Relaxed structures from a DFT study of Ti on Si's site at the Lomer edge dislocation in Si (Fd-3m)

They can include metastable forms and reference structures, such as a clean host or a free molecule. Learned potentials proposed many of the starting structures, and made any amorphous part.

The defect in the dipole's cell (Si559Ti, net moment 2 μB), relaxed in r2SCAN:
560
Lattice="19.118 -19.3038 -1.9265 19.1181 19.3038 1.9234 0 0 15.3992" pbc="T T T"
Si 19.185 -17.252 -0.002
Si 21.206 -15.87 -0.003
Si 17.376 -15.844 -0.003
Si 15.896 -11.677 0
Si 19.624 -11.745 -0.003
Si 23.468 -11.739 -0.004
Si 12.131 -11.548 0.013
Si 21.55 -10.353 -0.003
Si 25.45 -10.375 -0.003
Si 10.219 -10.27 0.002
Si 14.056 -10.289 -0.001
Si 17.785 -10.317 -0.001
Si 8.277 -6.47 -0.004
Si 12.12 -6.467 -0.003
Si 15.831 -6.305 -0.003
Si 19.536 -6.196 -0.001
Si 23.397 -6.176 -0.002
Si 27.351 -6.04 -0.002
Si 31.27 -6.031 -0.003
Si 10.198 -5.235 -0.003
Si 6.492 -5.022 -0.004
Si 13.903 -5.017 -0.003
Si 17.586 -4.813 -0.002
Si 21.401 -4.809 -0.001
Si 25.288 -4.751 0
Si 33.322 -4.721 -0.008
Si 29.308 -4.569 -0.002
Si 9.003 -1.24 -0.002
Si 11.388 -1.237 -0.001
Si 5.4 -0.763 -0.002
Si 14.988 -0.76 -0.003
Si 1.52 -0.704 -0.004
Si 18.855 -0.712 -0.003
Si 22.715 -0.688 0.002
Si 26.646 -0.595 0.015
Si 35.866 -0.642 -0.014
Si 31.896 -0.431 -0.044
Si 18.844 -18.596 1.923
Si 17.577 -14.488 1.922
Si 21.392 -14.499 1.922
Si 19.529 -13.11 1.922
Si 23.395 -13.14 1.922
Si 15.829 -12.99 1.924
Si 10.199 -8.997 1.931
Si 14.056 -9.002 1.923
Si 17.787 -8.981 1.924
Si 21.552 -8.962 1.922
Si 25.451 -8.94 1.922
Si 29.314 -8.929 1.922
Si 8.264 -7.741 1.924
Si 12.134 -7.738 1.924
Si 15.9 -7.616 1.923
Si 19.633 -7.562 1.924
Si 23.471 -7.577 1.923
Si 27.378 -7.487 1.922
Si 10.196 -3.989 1.923
Si 6.582 -3.719 1.921
Si 13.81 -3.714 1.922
Si 17.395 -3.457 1.922
Si 21.216 -3.44 1.925
Si 25.154 -3.361 1.93
Si 33.429 -3.3 1.901
Si 29.304 -3.105 1.922
Si 8.506 -2.475 1.922
Si 11.885 -2.474 1.923
Si 4.981 -2.099 1.922
Si 15.412 -2.094 1.922
Si 19.208 -2.053 1.923
Si 23.061 -2.032 1.929
Si 35.548 -2.002 1.912
Si 27.049 -1.924 1.939
Si 31.526 -1.83 1.89
Si 7.938 1.895 1.923
Si 12.454 1.898 1.923
Si 3.931 2.02 1.924
Si 16.453 2.026 1.922
Si 20.307 2.053 1.923
Si 24.102 2.092 1.926
Si 34.5 2.106 1.922
Si 27.622 2.468 1.949
Si 30.989 2.478 1.941
Si 10.198 3.11 1.923
Si 6.041 3.34 1.923
Si 14.351 3.344 1.923
Si 18.298 3.436 1.924
Si 22.122 3.452 1.926
Si 25.708 3.707 1.938
Si 32.907 3.734 1.92
Si 8.259 7.48 1.923
Si 12.135 7.483 1.923
Si 16.043 7.571 1.922
Si 19.889 7.561 1.92
Si 23.632 7.605 1.916
Si 27.43 7.744 1.943
Si 10.197 8.924 1.923
Si 14.062 8.936 1.922
Si 17.961 8.957 1.92
Si 21.739 8.974 1.916
Si 25.478 8.983 1.904
Si 23.689 12.985 1.915
Si 19.973 13.111 1.921
Si 16.101 13.15 1.921
Si 18.106 14.503 1.921
Si 21.931 14.48 1.919
Si 29.302 3.992 1.983
Si 19.196 -17.252 3.848
Si 21.213 -15.869 3.847
Si 17.387 -15.844 3.848
Si 15.897 -11.677 3.849
Si 19.628 -11.743 3.848
Si 23.47 -11.738 3.848
Si 12.136 -11.542 3.849
Si 21.552 -10.352 3.847
Si 25.451 -10.374 3.848
Si 10.2 -10.286 3.849
Si 14.06 -10.283 3.849
Si 17.786 -10.317 3.848
Si 8.272 -6.466 3.849
Si 12.12 -6.462 3.848
Si 15.831 -6.304 3.848
Si 19.535 -6.196 3.849
Si 27.35 -6.042 3.847
Si 31.271 -6.032 3.845
Si 10.196 -5.235 3.848
Si 6.489 -5.019 3.848
Si 13.904 -5.014 3.848
Si 17.585 -4.812 3.848
Si 21.4 -4.81 3.85
Si 33.32 -4.716 3.832
Si 29.31 -4.574 3.845
Si 9.005 -1.243 3.848
Si 11.389 -1.24 3.848
Si 5.409 -0.767 3.849
Si 14.985 -0.762 3.848
Si 1.537 -0.714 3.849
Si 18.852 -0.712 3.848
Si 22.72 -0.676 3.849
Si 35.895 -0.663 3.845
Si 7.545 0.544 3.849
Si 12.849 0.549 3.848
Si 3.6 0.666 3.849
Si 16.791 0.675 3.848
Si 20.66 0.712 3.849
Si 34.088 0.77 3.847
Si 10.198 4.572 3.848
Si 6.17 4.738 3.848
Si 14.222 4.742 3.848
Si 18.112 4.808 3.848
Si 21.925 4.813 3.848
Si 33.02 5.027 3.847
Si 8.235 6.034 3.848
Si 12.16 6.038 3.848
Si 16.113 6.172 3.848
Si 19.975 6.198 3.848
Si 21.731 10.315 3.842
Si 25.474 10.279 3.836
Si 14.057 10.372 3.847
Si 17.955 10.351 3.845
Si 16.034 11.742 3.844
Si 19.882 11.739 3.844
Si 23.625 11.669 3.838
Si 12.13 11.823 3.847
Si 22.114 15.839 3.845
Si 18.276 15.88 3.842
Si 20.301 17.25 3.844
Si 23.394 -6.18 3.85
Si 25.285 -4.756 3.852
Si 26.658 -0.558 3.852
Si 31.957 -0.545 3.85
Si 24.529 0.758 3.852
Si 28.124 1.225 3.859
Si 30.505 1.239 3.859
Si 25.607 5.021 3.853
Si 29.322 5.25 3.881
Si 23.68 6.305 3.85
Si 27.396 6.463 3.864
Si 31.242 6.479 3.856
Si 18.843 -18.595 5.772
Si 17.577 -14.488 5.773
Si 21.392 -14.499 5.773
Si 19.529 -13.11 5.773
Si 23.395 -13.14 5.773
Si 15.829 -12.99 5.773
Si 10.198 -8.996 5.766
Si 14.056 -9.002 5.775
Si 17.786 -8.981 5.773
Si 21.55 -8.964 5.774
Si 25.451 -8.94 5.773
Si 29.315 -8.928 5.773
Si 8.263 -7.74 5.774
Si 12.134 -7.738 5.773
Si 15.9 -7.615 5.775
Si 19.632 -7.563 5.773
Si 23.469 -7.58 5.773
Si 27.378 -7.487 5.773
Si 10.197 -3.99 5.774
Si 6.584 -3.72 5.775
Si 13.811 -3.715 5.774
Si 17.395 -3.457 5.774
Si 21.218 -3.438 5.773
Si 25.16 -3.353 5.773
Si 33.456 -3.339 5.772
Si 29.308 -3.116 5.772
Si 8.507 -2.476 5.774
Si 11.886 -2.474 5.774
Si 4.984 -2.1 5.775
Si 15.412 -2.094 5.774
Si 19.207 -2.053 5.773
Si 23.062 -2.027 5.773
Si 35.562 -2.017 5.771
Si 27.055 -1.908 5.773
Si 31.56 -1.899 5.772
Si 7.941 1.895 5.773
Si 12.453 1.898 5.773
Si 3.936 2.019 5.774
Si 16.45 2.027 5.772
Si 20.303 2.055 5.773
Si 24.098 2.095 5.773
Si 34.517 2.101 5.771
Si 27.622 2.466 5.772
Si 31.007 2.478 5.773
Si 10.198 3.11 5.773
Si 6.044 3.341 5.774
Si 14.348 3.345 5.773
Si 18.293 3.438 5.772
Si 22.115 3.457 5.773
Si 25.702 3.712 5.773
Si 32.924 3.728 5.772
Si 29.311 3.978 5.772
Si 8.26 7.481 5.774
Si 12.133 7.485 5.774
Si 16.036 7.574 5.773
Si 19.875 7.568 5.773
Si 23.611 7.623 5.773
Si 27.381 7.763 5.773
Si 10.197 8.925 5.774
Si 14.058 8.938 5.773
Si 17.951 8.965 5.774
Si 21.722 8.986 5.773
Si 25.453 9.011 5.773
Si 23.691 12.98 5.771
Si 19.974 13.109 5.77
Si 16.099 13.154 5.764
Si 18.107 14.504 5.768
Si 21.932 14.477 5.771
Si 19.185 -17.251 7.698
Si 21.206 -15.87 7.699
Si 17.375 -15.843 7.698
Si 15.896 -11.677 7.697
Si 19.624 -11.746 7.7
Si 23.468 -11.739 7.699
Si 12.131 -11.548 7.684
Si 21.55 -10.354 7.699
Si 25.451 -10.375 7.698
Si 10.219 -10.27 7.696
Si 14.056 -10.289 7.698
Si 17.785 -10.317 7.698
Si 8.276 -6.469 7.702
Si 12.119 -6.467 7.701
Si 15.831 -6.305 7.701
Si 19.535 -6.196 7.698
Si 23.394 -6.179 7.696
Si 27.35 -6.041 7.699
Si 31.271 -6.032 7.7
Si 10.197 -5.235 7.7
Si 6.492 -5.021 7.702
Si 13.903 -5.017 7.7
Si 17.585 -4.812 7.699
Si 21.399 -4.81 7.697
Si 25.285 -4.755 7.694
Si 33.319 -4.714 7.713
Si 29.31 -4.573 7.7
Si 9.006 -1.242 7.698
Si 11.389 -1.239 7.698
Si 5.408 -0.765 7.7
Si 14.986 -0.761 7.698
Si 1.536 -0.712 7.699
Si 18.853 -0.711 7.698
Si 22.72 -0.676 7.698
Si 35.895 -0.663 7.697
Si 26.658 -0.558 7.694
Si 31.957 -0.545 7.694
Si 7.545 0.545 7.699
Si 12.85 0.55 7.698
Si 3.599 0.667 7.699
Si 16.792 0.676 7.697
Si 20.66 0.712 7.696
Si 24.529 0.758 7.694
Si 34.088 0.77 7.696
Si 28.124 1.225 7.685
Si 30.504 1.239 7.686
Si 10.198 4.572 7.699
Si 6.17 4.738 7.699
Si 14.222 4.742 7.698
Si 18.112 4.808 7.698
Si 21.925 4.813 7.697
Si 25.607 5.021 7.693
Si 33.02 5.027 7.697
Si 29.322 5.25 7.663
Si 8.235 6.034 7.699
Si 12.16 6.038 7.698
Si 16.112 6.172 7.698
Si 19.975 6.198 7.697
Si 23.68 6.305 7.695
Si 27.396 6.462 7.681
Si 31.242 6.479 7.688
Si 21.728 10.318 7.703
Si 25.472 10.28 7.709
Si 14.057 10.375 7.699
Si 17.949 10.36 7.7
Si 19.879 11.745 7.701
Si 23.623 11.671 7.707
Si 12.131 11.826 7.699
Si 16.027 11.755 7.699
Si 22.12 15.835 7.698
Si 18.287 15.87 7.698
Si 20.309 17.245 7.698
Si 18.817 -18.59 9.625
Si 17.567 -14.49 9.626
Si 21.385 -14.501 9.625
Si 19.524 -13.113 9.625
Si 23.392 -13.142 9.624
Si 15.836 -12.984 9.624
Si 10.203 -9.007 9.63
Si 14.055 -9.01 9.626
Si 17.788 -8.981 9.622
Si 21.553 -8.961 9.623
Si 25.451 -8.939 9.623
Si 29.314 -8.928 9.623
Si 8.271 -7.746 9.628
Si 12.135 -7.743 9.626
Si 15.898 -7.62 9.625
Si 19.634 -7.562 9.622
Si 23.472 -7.576 9.623
Si 27.378 -7.487 9.623
Si 10.197 -3.987 9.624
Si 6.583 -3.716 9.625
Si 13.811 -3.713 9.624
Si 17.396 -3.456 9.624
Si 21.216 -3.44 9.622
Si 25.153 -3.361 9.616
Si 33.429 -3.299 9.644
Si 29.304 -3.104 9.623
Si 8.507 -2.473 9.624
Si 11.886 -2.472 9.624
Si 4.981 -2.097 9.626
Si 15.412 -2.093 9.623
Si 19.208 -2.053 9.623
Si 23.061 -2.032 9.618
Si 35.547 -2 9.632
Si 27.049 -1.924 9.606
Si 7.938 1.895 9.624
Si 12.454 1.898 9.623
Si 3.93 2.02 9.625
Si 16.453 2.026 9.623
Si 20.306 2.054 9.622
Si 24.101 2.092 9.619
Si 34.5 2.107 9.621
Si 27.621 2.468 9.596
Si 30.988 2.478 9.605
Si 10.198 3.111 9.624
Si 6.04 3.341 9.624
Si 14.351 3.345 9.623
Si 18.298 3.437 9.621
Si 22.121 3.452 9.619
Si 25.707 3.707 9.607
Si 32.907 3.734 9.624
Si 29.301 3.992 9.561
Si 8.26 7.48 9.624
Si 12.135 7.484 9.624
Si 16.042 7.573 9.624
Si 19.886 7.564 9.624
Si 23.631 7.606 9.629
Si 27.43 7.744 9.601
Si 10.198 8.925 9.624
Si 14.062 8.937 9.624
Si 17.959 8.962 9.624
Si 21.738 8.976 9.628
Si 25.478 8.984 9.641
Si 23.688 12.987 9.631
Si 19.971 13.114 9.627
Si 16.098 13.156 9.633
Si 18.104 14.507 9.629
Si 21.93 14.482 9.629
Si 31.526 -1.829 9.655
Si 19.083 -17.233 11.548
Si 21.15 -15.868 11.547
Si 17.237 -15.827 11.548
Si 15.904 -11.675 11.548
Si 19.628 -11.743 11.548
Si 23.47 -11.738 11.547
Si 12.14 -11.579 11.548
Si 21.553 -10.351 11.548
Si 25.452 -10.374 11.547
Si 10.223 -10.302 11.549
Si 14.055 -10.299 11.548
Si 17.79 -10.314 11.548
Si 8.278 -6.466 11.549
Si 12.122 -6.464 11.548
Si 15.832 -6.305 11.548
Si 19.536 -6.196 11.548
Si 23.397 -6.176 11.548
Si 27.35 -6.04 11.548
Si 31.27 -6.03 11.548
Si 10.199 -5.233 11.548
Si 6.492 -5.019 11.549
Si 13.905 -5.015 11.548
Si 17.586 -4.813 11.548
Si 21.401 -4.809 11.547
Si 25.288 -4.75 11.546
Si 29.308 -4.569 11.547
Si 9.004 -1.239 11.549
Si 11.388 -1.237 11.549
Si 14.988 -0.761 11.549
Si 18.855 -0.712 11.549
Si 22.715 -0.688 11.546
Si 26.645 -0.596 11.531
Si 7.539 0.546 11.549
Si 12.851 0.55 11.548
Si 3.587 0.668 11.55
Si 16.796 0.675 11.546
Si 20.666 0.709 11.544
Si 24.539 0.726 11.52
Si 28.107 1.179 11.475
Si 10.199 4.573 11.548
Si 6.167 4.738 11.549
Si 14.231 4.742 11.548
Si 18.133 4.805 11.548
Si 21.965 4.803 11.547
Si 25.672 4.994 11.541
Si 8.234 6.033 11.549
Si 12.165 6.037 11.548
Si 16.126 6.17 11.548
Si 20.003 6.193 11.548
Si 27.519 6.418 11.5
Si 31.255 6.479 11.526
Si 21.731 10.318 11.548
Si 14.058 10.372 11.549
Si 17.956 10.352 11.55
Si 19.882 11.742 11.549
Si 12.131 11.824 11.55
Si 33.322 -4.721 11.552
Si 5.4 -0.762 11.551
Si 1.519 -0.702 11.554
Si 35.865 -0.641 11.558
Si 31.896 -0.431 11.589
Si 34.046 0.791 11.554
Si 30.442 1.41 11.618
Si 29.485 5.048 11.565
Si 33.03 5.037 11.55
Si 23.729 6.293 11.56
Si 25.482 10.271 11.561
Si 16.034 11.743 11.552
Si 23.63 11.664 11.555
Si 22.111 15.846 11.551
Si 18.274 15.883 11.555
Si 20.298 17.254 11.552
Si 18.818 -18.591 13.471
Si 17.568 -14.49 13.47
Si 21.385 -14.501 13.47
Si 19.524 -13.113 13.47
Si 23.392 -13.142 13.47
Si 15.837 -12.984 13.473
Si 10.203 -9.008 13.467
Si 14.055 -9.009 13.47
Si 17.788 -8.981 13.474
Si 21.553 -8.961 13.472
Si 25.451 -8.939 13.472
Si 29.314 -8.928 13.472
Si 8.271 -7.746 13.47
Si 12.135 -7.743 13.47
Si 15.899 -7.62 13.472
Si 19.634 -7.562 13.473
Si 23.472 -7.576 13.472
Si 27.378 -7.486 13.472
Si 10.197 -3.987 13.473
Si 6.583 -3.717 13.473
Si 13.811 -3.713 13.473
Si 17.397 -3.457 13.472
Si 21.218 -3.441 13.473
Si 25.16 -3.355 13.473
Si 33.438 -3.312 13.472
Si 29.309 -3.105 13.472
Si 8.507 -2.474 13.473
Si 11.886 -2.472 13.473
Si 4.981 -2.099 13.474
Si 15.413 -2.095 13.473
Si 19.209 -2.055 13.472
Si 23.064 -2.033 13.473
Si 35.551 -2.011 13.471
Si 27.059 -1.914 13.472
Si 31.542 -1.85 13.472
Si 7.925 1.897 13.473
Si 12.459 1.899 13.473
Si 3.891 2.025 13.474
Si 16.472 2.027 13.472
Si 24.15 2.019 13.472
Si 20.348 2.052 13.472
Si 34.262 2.166 13.472
Si 27.804 2.328 13.471
Si 30.311 3.023 13.473
Si 10.196 3.112 13.473
Si 6.02 3.341 13.473
Si 14.361 3.344 13.472
Si 18.325 3.435 13.472
Si 22.178 3.45 13.471
Si 25.752 3.64 13.473
Si 32.593 3.796 13.472
Ti 27.941 4.811 13.471
Si 8.261 7.481 13.474
Si 12.136 7.484 13.473
Si 16.044 7.571 13.473
Si 19.889 7.56 13.472
Si 23.622 7.613 13.472
Si 27.439 7.693 13.473
Si 10.198 8.925 13.473
Si 14.063 8.935 13.473
Si 17.962 8.957 13.473
Si 21.732 8.981 13.472
Si 25.491 8.956 13.472
Si 23.688 12.989 13.472
Si 19.973 13.112 13.473
Si 16.101 13.151 13.475
Si 18.106 14.503 13.474
Si 21.929 14.482 13.473
Si 30.443 1.41 15.328
Si 7.539 0.545 15.398
Si 12.851 0.549 15.397
Si 3.587 0.667 15.398
Si 16.796 0.675 15.397
Si 20.666 0.709 15.4
Si 24.54 0.726 15.425
Si 34.046 0.791 15.389
Si 10.199 4.573 15.398
Si 6.167 4.738 15.398
Si 14.231 4.741 15.397
Si 18.134 4.804 15.396
Si 21.967 4.802 15.397
Si 25.672 4.995 15.404
Si 29.487 5.048 15.378
Si 33.031 5.037 15.394
Si 8.234 6.033 15.397
Si 12.165 6.037 15.397
Si 16.126 6.169 15.396
Si 20.004 6.191 15.395
Si 23.729 6.293 15.384
Si 27.521 6.417 15.445
Si 31.256 6.479 15.418
Si 21.731 10.317 15.396
Si 25.482 10.272 15.384
Si 14.058 10.373 15.397
Si 17.956 10.352 15.397
Si 16.034 11.743 15.397
Si 19.882 11.741 15.397
Si 23.63 11.664 15.389
Si 12.13 11.824 15.398
Si 22.113 15.843 15.397
Si 18.278 15.876 15.398
Si 20.3 17.249 15.397
Si 28.107 1.18 15.468
